Relaxed structures: Pm-3m TlCl(110) on F-43m ZnS(110)

1 cell of TlCl(110) on 1 of ZnS(110), with [001] along [1-10]; the film is strained by +0.0% and +0.0% in the plane and +0.2% along its normal. The learned potential PET-MAD placed the film on the substrate, for up to three pairs of terminations. DFT then relaxed up to 6 Å on each side of the interface, with the rest of the substrate held and the rest of the film rigid, and the same atoms of each slab alone.

The interface (7 Cl, 10 S, 7 Tl and 10 Zn atoms), relaxed in r2SCAN+rVV10:
34
Lattice="3.7975 0 0 0 5.3705 0 0 0 50.4" pbc="T T F"
S 3.796 4.121 7.145
Zn 1.896 3.067 7.71
Zn 0.002 5.366 9.085
S 1.9 1.343 9.187
S 0.001 4.047 11.043
Zn 1.9 2.696 11.093
Zn 0 0 12.963
S 1.899 1.343 12.963
Zn 1.899 2.685 14.862
S 0 4.028 14.862
Zn 0 0 16.761
S 1.899 1.343 16.761
Zn 1.899 2.685 18.66
S 0 4.028 18.66
S 1.901 1.337 20.55
Zn 0.002 5.366 20.564
Zn 1.902 2.683 22.444
S 0.003 4.017 22.472
Zn 0.005 0.087 24.272
S 1.904 1.369 24.33
Cl 0.011 4.556 26.546
Tl 1.914 2.133 27.067
Tl 1.91 4.766 29.712
Cl 0.019 2.051 29.848
Tl 1.925 2.064 32.393
Cl 0.026 4.75 32.393
Cl 0.026 2.064 35.082
Tl 1.925 4.75 35.082
Tl 1.925 2.064 37.77
Cl 0.026 4.75 37.77
Tl 1.928 4.749 40.52
Cl 0.024 2.064 40.574
Cl 0.016 4.754 43.131
Tl 1.914 2.062 43.197

The strained slab of Pm-3m TlCl(110) alone (7 Cl and 7 Tl atoms), relaxed in r2SCAN+rVV10:
14
Lattice="3.7975 0 0 0 5.3705 0 0 0 30.24" pbc="T T F"
Tl 1.926 2.06 7.084
Cl 0.027 4.756 7.112
Cl 0.03 2.066 9.648
Tl 1.929 4.749 9.691
Tl 1.933 2.064 12.421
Cl 0.034 4.749 12.421
Cl 0.034 2.064 15.11
Tl 1.933 4.749 15.11
Tl 1.933 2.064 17.799
Cl 0.034 4.749 17.799
Tl 1.936 4.749 20.549
Cl 0.032 2.064 20.603
Tl 1.922 2.062 23.226
Cl 0.024 4.754 23.159
